Relaxed structures: I4/mmm K2HgO2(001) on I-4 Cu2ZnSnS4(100)

4 cells of K2HgO2(001) on 1 of Cu2ZnSnS4(100), with [1-10] along [010]; the film is strained by −1.1% and −1.3% in the plane and +0.6% along its normal. The learned potential PET-MAD placed the film on the substrate, for up to three pairs of terminations. DFT then relaxed up to 6 Å on each side of the interface, with the rest of the substrate held and the rest of the film rigid, and the same atoms of each slab alone.

The interface (18 Cu, 12 Hg, 24 K, 24 O, 36 S, 9 Sn and 9 Zn atoms), relaxed in r2SCAN+rVV10:
132
Lattice="5.3958 0 0 0 10.7689 0 0 0 60.48" pbc="T T F"
S 1.429 9.623 7.021
S 3.938 6.584 7.085
Sn 2.661 8.156 8.334
Cu 0.255 10.191 8.727
Zn 5.148 5.97 8.785
Cu 2.686 2.675 9.552
S 1.24 1.166 9.878
S 4.138 4.163 9.93
S 1.423 6.748 10.028
S 4.058 9.38 10.009
Cu 2.729 5.372 11.305
Cu 0.019 8.05 11.289
Zn 2.709 10.719 11.303
Sn 0.029 2.676 11.394
S 4.102 6.687 12.605
S 1.262 9.462 12.643
S 1.463 4.11 12.739
S 3.975 1.28 12.768
Cu 0 0 14.031
Cu 2.698 2.692 14.031
Zn 0 5.385 14.031
Sn 2.698 8.077 14.031
S 1.393 1.3 15.302
S 3.968 4.085 15.337
S 4.125 9.469 15.424
S 1.305 6.684 15.459
Zn 2.698 0 16.729
Sn 0 2.692 16.729
Cu 2.698 5.385 16.729
Cu 0 8.077 16.729
S 4.091 6.684 18
S 1.27 9.469 18.034
S 1.428 4.085 18.122
S 4.003 1.3 18.157
Cu 0 0 19.427
Cu 2.698 2.692 19.427
Zn 0 5.385 19.427
Sn 2.698 8.077 19.427
S 1.393 1.3 20.698
S 3.968 4.085 20.732
S 4.125 9.469 20.82
S 1.305 6.684 20.855
Zn 2.698 0 22.125
Sn 0 2.692 22.125
Cu 2.698 5.385 22.125
Cu 0 8.077 22.125
S 4.091 6.684 23.396
S 1.27 9.469 23.43
S 1.428 4.085 23.518
S 4.003 1.3 23.552
Cu 0 0 24.823
Cu 2.698 2.692 24.823
Zn 0 5.385 24.823
Sn 2.698 8.077 24.823
S 1.452 1.254 26.082
S 3.908 4.135 26.11
S 4.151 9.452 26.224
S 1.283 6.693 26.262
Sn 5.355 2.661 27.428
Cu 2.642 5.361 27.553
Cu 5.374 8.052 27.59
Zn 2.715 10.721 27.552
S 3.966 6.742 28.839
S 1.252 4.154 28.947
S 1.359 9.379 28.858
S 4.14 1.174 29.016
Cu 2.713 2.692 29.364
Zn 0.27 5.951 30.034
Cu 5.16 10.225 30.089
Sn 2.762 8.171 30.511
S 1.41 6.653 31.77
S 4.04 9.611 31.841
K 5.316 2.647 34.535
K 5.32 8.047 34.502
K 2.623 5.365 34.563
K 2.611 10.713 34.554
O 2.618 2.66 35.034
O 5.316 5.328 35.045
O 2.62 8.036 35.082
O 5.317 10.754 35.065
Hg 2.622 2.656 36.997
Hg 5.32 5.34 37.006
Hg 2.623 8.037 37.038
Hg 5.319 10.739 37.023
O 2.625 2.653 38.969
O 5.324 5.347 38.978
O 2.625 8.038 39.008
O 5.322 10.729 38.994
K 5.323 2.654 39.387
K 2.625 5.346 39.387
K 5.323 8.038 39.387
K 2.625 10.73 39.387
K 2.624 2.654 41.635
K 5.322 5.346 41.635
K 2.624 8.038 41.635
K 5.322 10.73 41.635
O 5.323 2.653 42.043
O 2.625 5.345 42.043
O 5.323 8.037 42.043
O 2.625 10.73 42.043
Hg 5.321 2.653 44.03
Hg 2.623 5.345 44.03
Hg 5.321 8.037 44.03
Hg 2.623 10.729 44.03
O 5.323 2.654 46.017
O 2.625 5.346 46.017
O 5.323 8.038 46.017
O 2.625 10.73 46.017
K 2.625 2.654 46.424
K 5.323 5.346 46.424
K 2.625 8.038 46.424
K 5.323 10.73 46.424
K 5.322 2.654 48.672
K 2.624 5.346 48.672
K 5.322 8.038 48.672
K 2.624 10.73 48.672
O 2.62 2.651 49.072
O 5.318 5.344 49.072
O 2.62 8.036 49.072
O 5.318 10.728 49.072
Hg 2.628 2.655 51.043
Hg 5.326 5.347 51.043
Hg 2.628 8.039 51.043
Hg 5.326 10.731 51.043
O 2.633 2.656 53.017
O 5.331 5.349 53.017
O 2.633 8.041 53.017
O 5.331 10.733 53.017
K 5.33 2.657 53.46
K 2.632 5.35 53.46
K 5.33 8.042 53.46
K 2.632 10.734 53.46

The strained slab of I4/mmm K2HgO2(001) alone (12 Hg, 24 K and 24 O atoms), relaxed in r2SCAN+rVV10:
60
Lattice="5.3958 0 0 0 10.7689 0 0 0 32" pbc="T T F"
K 5.338 2.669 6.592
K 2.64 5.36 6.593
K 5.338 8.053 6.593
K 2.641 10.745 6.592
O 2.641 2.669 7.008
O 5.339 5.361 7.008
O 2.641 8.054 7.008
O 5.339 10.746 7.007
Hg 2.635 2.661 8.978
Hg 5.333 5.353 8.978
Hg 2.635 8.046 8.978
Hg 5.333 10.738 8.977
O 2.629 2.653 10.946
O 5.327 5.345 10.946
O 2.629 8.037 10.946
O 5.327 10.73 10.945
K 5.328 2.653 11.357
K 2.63 5.346 11.357
K 5.328 8.038 11.357
K 2.63 10.73 11.357
K 2.63 2.653 13.605
K 5.327 5.346 13.605
K 2.63 8.038 13.605
K 5.327 10.73 13.605
O 5.328 2.653 14.013
O 2.63 5.345 14.013
O 5.328 8.037 14.013
O 2.63 10.729 14.013
Hg 5.327 2.652 16
Hg 2.629 5.345 16
Hg 5.327 8.037 16
Hg 2.629 10.729 16
O 5.328 2.653 17.988
O 2.63 5.345 17.988
O 5.328 8.038 17.988
O 2.63 10.73 17.988
K 2.63 2.653 18.394
K 5.328 5.346 18.394
K 2.63 8.038 18.394
K 5.328 10.73 18.394
K 5.327 2.653 20.642
K 2.63 5.346 20.642
K 5.327 8.038 20.642
K 2.63 10.73 20.642
O 2.625 2.651 21.042
O 5.323 5.344 21.042
O 2.625 8.036 21.042
O 5.323 10.728 21.042
Hg 2.633 2.654 23.013
Hg 5.331 5.346 23.013
Hg 2.633 8.039 23.013
Hg 5.331 10.731 23.013
O 2.638 2.656 24.987
O 5.336 5.348 24.987
O 2.638 8.041 24.987
O 5.336 10.733 24.987
K 5.335 2.657 25.43
K 2.637 5.349 25.43
K 5.335 8.042 25.43
K 2.637 10.734 25.43

The interface (18 Cu, 12 Hg, 24 K, 24 O, 36 S, 9 Sn and 9 Zn atoms), relaxed in r2SCAN+rVV10:
132
Lattice="5.3958 0 0 0 10.7689 0 0 0 60.48" pbc="T T F"
S 1.843 4.797 7.374
S 3.369 6.274 7.478
Sn 2.123 8.341 8.589
Zn 5.387 5.524 8.764
Cu 2.264 3.329 8.964
Cu 0.347 10.395 9.354
S 1.499 1.409 9.897
S 4.068 4.079 10.05
S 4.008 9.297 10.062
S 1.252 6.74 10.273
Cu 2.706 5.37 11.367
Zn 2.773 10.751 11.36
Sn 0.036 2.68 11.452
Cu 5.345 8.118 11.515
S 4.066 6.667 12.719
S 1.294 9.521 12.729
S 4.011 1.289 12.845
S 1.458 4.083 12.828
Cu 0 0 14.125
Cu 2.698 2.692 14.125
Zn 0 5.385 14.125
Sn 2.698 8.077 14.125
S 1.393 1.3 15.395
S 3.968 4.085 15.43
S 4.125 9.469 15.517
S 1.305 6.684 15.552
Zn 2.698 0 16.823
Sn 0 2.692 16.823
Cu 2.698 5.385 16.823
Cu 0 8.077 16.823
S 4.091 6.684 18.093
S 1.27 9.469 18.128
S 4.003 1.3 18.25
S 1.428 4.085 18.215
Cu 0 0 19.52
Cu 2.698 2.692 19.52
Zn 0 5.385 19.52
Sn 2.698 8.077 19.52
S 1.393 1.3 20.791
S 3.968 4.085 20.826
S 1.305 6.684 20.948
S 4.125 9.469 20.913
Zn 2.698 0 22.218
Sn 0 2.692 22.218
Cu 2.698 5.385 22.218
Cu 0 8.077 22.218
S 4.091 6.684 23.489
S 1.27 9.469 23.523
S 4.003 1.3 23.646
S 1.428 4.085 23.611
Cu 0 0 24.916
Cu 2.698 2.692 24.916
Zn 0 5.385 24.916
Sn 2.698 8.077 24.916
S 1.36 1.332 26.163
S 3.988 4.06 26.222
S 1.315 6.677 26.333
S 4.112 9.49 26.296
Zn 2.608 0.01 27.592
Cu 2.709 5.392 27.618
Cu 5.366 8.06 27.604
Sn 0.029 2.707 27.684
S 4.12 6.657 28.832
S 1.294 9.407 28.856
S 1.488 4.117 29.034
S 3.919 1.308 29.072
Cu 4.813 10.154 29.739
Cu 3.201 3.208 30.114
Zn 0.097 5.565 30.428
Sn 3.042 8.335 30.382
S 1.481 6.971 31.649
S 4.256 4.139 31.706
K 4.146 1.47 34.025
K 1.463 4.144 33.959
K 4.116 6.686 34.035
K 1.406 9.37 34.09
O 1.444 1.374 34.682
O 4.111 9.467 34.698
O 4.147 4.058 34.854
O 1.418 6.746 34.853
Hg 1.436 1.374 36.637
Hg 4.116 9.457 36.652
Hg 4.132 4.062 36.79
Hg 1.421 6.743 36.79
O 1.427 1.371 38.614
O 4.122 9.446 38.629
O 4.122 4.061 38.759
O 1.425 6.751 38.759
K 4.123 1.369 39.085
K 1.426 4.061 39.085
K 4.123 6.753 39.085
K 1.426 9.446 39.085
K 1.425 1.369 41.332
K 4.123 4.061 41.332
K 1.425 6.753 41.332
K 4.123 9.446 41.332
O 4.124 1.368 41.74
O 1.426 4.061 41.74
O 4.124 6.753 41.74
O 1.426 9.445 41.74
Hg 4.122 1.368 43.728
Hg 1.424 4.06 43.728
Hg 4.122 6.752 43.728
Hg 1.424 9.445 43.728
O 4.123 1.369 45.715
O 1.425 4.061 45.715
O 4.123 6.753 45.715
O 1.425 9.445 45.715
K 1.426 1.369 46.122
K 4.123 4.061 46.122
K 1.426 6.753 46.122
K 4.123 9.446 46.122
K 4.123 1.369 48.369
K 1.425 4.061 48.369
K 4.123 6.753 48.369
K 1.425 9.446 48.369
O 1.421 1.367 48.769
O 4.119 4.059 48.769
O 1.421 6.751 48.769
O 4.119 9.444 48.769
Hg 1.428 1.37 50.74
Hg 4.126 4.062 50.74
Hg 1.428 6.754 50.74
Hg 4.126 9.447 50.74
O 1.434 1.372 52.715
O 4.132 4.064 52.715
O 1.434 6.756 52.715
O 4.132 9.448 52.715
K 4.13 1.373 53.158
K 1.433 4.065 53.158
K 4.13 6.757 53.158
K 1.433 9.449 53.158
